Relaxed surfaces of TiPbB2O6 (R-3)

Miller indices refer to the conventional cell with roughly a = 4.9 Å, c = 16.6 Å. A slab's termination, or an adsorbate's site, needn't be the most stable one. Unless it was free, the lattice is the bulk crystal's, which may come from another functional.

A (10-14) slab (8 B, 24 O, 4 Pb and 4 Ti atoms), relaxed in r2SCAN:
40
Lattice="4.9346 0 0 0 7.8581 0 0 0 25.6388" pbc="T T F"
O 4.684 3.407 7.674
O 1.09 7.522 7.904
O 3.677 0.143 8.238
B 0.096 4.577 8.219
Pb 2.645 2.612 8.274
O 1.454 4.903 8.373
B 0.073 0.294 8.543
Ti 2.494 6.512 8.635
O 4.071 5.436 8.764
O 0.385 1.18 9.568
O 2.136 6.754 10.429
O 3.379 2.756 10.7
Ti 0.013 1.665 11.298
O 1.121 3.273 11.277
B 2.5 7.766 11.308
Pb 4.843 5.495 11.402
B 2.47 3.438 11.487
O 3.819 0.09 11.569
O 1.55 0.615 11.985
O 2.914 4.356 12.397
O 4.487 2.064 13.242
O 0.917 5.805 13.654
O 3.583 6.33 14.07
Pb 2.559 0.925 14.237
B 4.932 2.982 14.152
Ti 2.454 4.755 14.341
B 4.902 6.512 14.331
O 1.346 3.147 14.361
O 4.022 3.665 14.939
O 0.331 7.524 15.21
O 2.083 5.24 16.07
O 3.331 0.984 16.874
Ti 4.907 7.766 17.004
B 2.394 6.126 17.095
O 1.013 1.517 17.265
B 2.371 1.843 17.42
Pb 4.757 3.808 17.365
O 3.725 6.277 17.401
O 1.378 6.756 17.735
O 2.718 3.013 17.965

A (01-12) slab (6 B, 18 O, 3 Pb and 3 Ti atoms), relaxed in r2SCAN:
30
Lattice="4.9346 0 0 0 6.1156 0 0 0 28.1725" pbc="T T F"
O 1.01 4.25 9.092
B 4.582 4.226 9.208
O 3.71 5.308 9.285
O 3.867 3.074 9.466
Pb 4.932 1.162 10.35
Ti 2.425 4.224 10.338
O 1.98 2.503 11.156
O 1.113 5.123 11.537
O 3.686 4.68 11.86
B 0.061 4.55 12.22
B 2.476 1.905 12.296
O 3.836 1.707 12.446
O 1.592 1.421 13.219
O 0.362 3.886 13.394
Ti 0 2.134 14.086
Pb 2.467 5.192 14.086
O 4.573 0.382 14.778
O 3.342 2.847 14.953
O 1.099 2.561 15.727
B 2.459 2.363 15.877
B 4.873 5.833 15.952
O 1.248 5.703 16.313
O 3.821 5.261 16.636
O 2.954 1.765 17.016
Ti 2.509 0.044 17.835
Pb 0.002 3.106 17.823
O 1.068 1.194 18.707
O 1.224 5.076 18.887
B 0.352 0.042 18.965
O 3.925 0.018 19.08

A (0001) slab (12 B, 36 O, 6 Pb and 6 Ti atoms), relaxed in r2SCAN:
60
Lattice="4.9346 0 0 0 8.5469 0 0 0 30.9344" pbc="T T F"
Pb 4.914 8.524 7.727
O 2.01 8.419 8.791
O 4.04 1.753 8.856
O 1.344 2.46 8.864
B 0.022 2.806 8.929
O 3.818 6.898 8.923
B 2.451 7.106 8.94
O 4.549 4.092 9.033
O 1.533 6.117 8.983
Ti 0.044 5.59 10.035
Ti 2.416 1.501 10.061
O 3.578 0.295 11.139
O 0.924 0.988 11.152
O 2.869 2.966 11.163
B 2.48 4.292 11.158
O 3.41 5.285 11.208
O 0.391 7.223 11.238
B 4.913 8.519 11.157
O 1.144 4.588 11.266
Pb 2.455 7.121 12.685
Pb 0.003 2.852 12.833
O 1.513 0.43 14.308
O 3.792 1.116 14.322
O 2.06 2.742 14.306
O 4.01 4.682 14.322
O 1.344 5.385 14.33
O 4.534 7.003 14.348
B 2.456 1.422 14.355
B 0.006 5.698 14.365
Ti 0 0 15.467
Ti 2.467 4.273 15.467
O 0.401 1.544 16.586
B 4.928 2.848 16.569
O 3.591 3.162 16.604
O 0.925 3.864 16.612
O 2.875 5.805 16.628
B 2.479 7.125 16.579
O 1.143 7.431 16.612
O 3.421 8.117 16.626
Pb 4.932 5.695 18.102
Pb 2.48 1.426 18.249
O 4.544 1.324 19.696
O 1.524 3.262 19.727
O 3.791 3.959 19.668
B 0.021 0.028 19.777
B 2.455 4.255 19.776
O 2.066 5.581 19.771
O 4.01 7.559 19.782
O 1.357 8.252 19.796
Ti 4.891 2.957 20.9
Ti 2.519 7.046 20.873
O 0.386 4.455 21.901
B 2.484 1.441 21.995
O 1.117 1.649 22.012
O 3.401 2.43 21.951
B 4.913 5.741 22.005
O 2.925 0.128 22.143
O 3.591 6.087 22.07
O 0.895 6.794 22.078
Pb 0.021 0.023 23.208

A (10-17) slab (20 B, 60 O, 10 Pb and 10 Ti atoms), relaxed in r2SCAN:
100
Lattice="9.8691 0 0 -2.4673 11.3452 0 0 0 24.8918" pbc="T T F"
O 8.54 1.062 7.53
Pb 0.021 3.666 7.648
O 3.507 1.019 7.679
O 1.196 1.694 7.877
O 6.202 1.491 7.959
B 7.51 1.81 8.048
B 2.564 1.879 8.111
O -0.283 8.303 8.388
O 4.717 8.293 8.399
Ti -0.008 0.193 8.583
Ti 4.951 0.258 8.606
B 0.067 9.576 8.585
O 7.919 3.008 8.664
B 4.976 9.565 8.7
O 1.403 9.955 8.723
O 2.897 3.017 8.802
O 6.313 10.005 8.804
O -0.919 10.558 8.801
O 3.968 10.454 9.055
Pb 7.523 7.731 9.267
Pb 2.625 7.817 9.262
O 0.94 4.684 9.544
O 5.923 4.781 9.643
O 8.575 5.389 9.837
O 3.641 5.404 9.989
B 0.04 5.587 10.104
O 9.578 0.938 10.233
B 4.985 5.636 10.159
O 4.591 0.938 10.287
Ti 2.593 3.883 10.396
Ti 7.375 3.925 10.36
B 0.105 2.145 10.836
B 5.034 2.146 10.814
O 0.469 6.65 10.817
O 5.401 6.734 10.849
O 6.372 2.357 10.911
O 1.434 2.344 11.04
O 9.025 3.026 11.246
O 4.121 3.024 11.331
O -1.534 8.514 11.484
O 3.402 8.483 11.528
Pb -0.063 11.287 11.456
Pb 4.876 11.282 11.541
O 1.139 9.095 11.914
O 6.072 9.099 11.96
O 6.99 4.697 12.148
B 2.476 9.333 12.103
B 7.41 9.336 12.101
O 2.049 4.699 12.165
Ti 0.009 7.586 12.423
Ti 4.925 7.593 12.468
O -2.055 10.481 12.744
O 2.885 10.48 12.727
B 2.459 5.845 12.789
B 7.394 5.842 12.791
O -1.137 6.08 12.932
O 3.795 6.083 12.978
Pb 0.059 3.896 13.35
Pb 4.998 3.891 13.436
O 1.533 6.695 13.364
O 6.468 6.664 13.408
O 3.281 0.809 13.561
O 8.246 0.807 13.646
O 5.968 1.489 13.852
O 1.03 1.476 13.981
O -0.467 8.445 14.043
B 2.368 1.687 14.078
B 7.297 1.688 14.056
O 4.465 8.528 14.075
Ti -2.44 11.253 14.532
Ti 2.341 11.295 14.496
O 2.811 2.895 14.605
O 7.693 2.895 14.659
B -0.05 9.542 14.733
B 4.894 9.591 14.788
O 1.294 9.774 14.902
O 6.229 9.789 15.055
O -0.989 10.398 15.249
O 3.995 10.494 15.347
Pb 2.31 7.361 15.63
Pb 7.28 7.448 15.625
O 0.966 4.724 15.837
O 4.505 0.816 16.09
O 5.854 4.62 16.091
O 8.491 5.173 16.088
O 9.352 0.825 16.228
O 3.532 5.223 16.168
B -0.041 5.613 16.191
Ti 2.451 3.576 16.286
Ti 7.41 3.64 16.309
B 4.868 5.603 16.307
O 0.218 6.885 16.492
O 5.217 6.875 16.504
B -0.108 2.023 16.844
B 4.837 1.955 16.781
O 1.2 2.342 16.933
O 6.206 2.139 17.015
Pb 7.381 0.167 17.244
O 3.894 2.814 17.213
O 8.731 2.771 17.362

A (2-1-16) slab (12 B, 36 O, 6 Pb and 6 Ti atoms), relaxed in r2SCAN with the first 24 atoms held:
60
Lattice="7.8581 0 0 -3.0987 7.9654 0 0 0 27.3321" pbc="T T F"
O 3.164 4.408 11.407
B 2.965 5.739 11.677
B -1.304 5.607 12.009
O -1.503 6.937 12.278
O -0.326 4.912 12.676
O 3.665 6.344 12.69
Ti 0 0 12.754
Pb 3.929 0 12.754
O 1.094 1.621 12.819
O 5.086 3.053 12.833
O 6.262 1.028 13.231
B 6.064 2.359 13.5
B 1.795 2.227 13.832
O 1.596 3.557 14.101
O 2.773 1.532 14.499
O -1.094 2.964 14.513
Ti 0 4.585 14.578
Pb 3.929 4.585 14.578
O 1.094 6.206 14.642
O -2.773 7.639 14.656
O -1.596 5.613 15.054
B -1.795 6.944 15.323
B 1.795 6.812 15.655
O 4.694 0.177 15.925
O 3.665 6.056 8.343
B 3.245 4.786 8.713
O 1.855 4.838 8.836
O 6.042 0.427 9.042
O 4.112 3.813 9.09
Ti 1.976 6.798 9.165
O 0.374 7.731 9.186
Pb -2.203 6.971 9.285
O 1.8 1.405 9.422
B 3.041 1.008 9.731
B 6.602 1.067 10.1
O 6.391 2.387 10.374
O 3.808 1.64 10.701
Pb 1.013 3.207 10.724
Ti 4.774 3.35 10.811
O 7.506 0.322 10.851
O 5.851 5.042 10.957
O 2.051 6.504 10.973
O 2.708 6.047 16.359
O -1.092 7.509 16.375
Ti 3.084 1.235 16.521
O 0.352 4.264 16.481
Pb 6.845 1.379 16.608
O 4.051 2.945 16.631
O 1.467 2.198 16.958
B 1.256 3.518 17.232
B 4.817 3.578 17.602
O 6.059 3.181 17.91
Pb -0.896 5.58 18.047
O 4.385 4.82 18.146
O 3.746 0.772 18.242
Ti 2.784 5.752 18.167
O 1.816 4.159 18.29
O 2.904 7.713 18.496
B 1.515 7.765 18.62
O 1.094 6.495 18.989
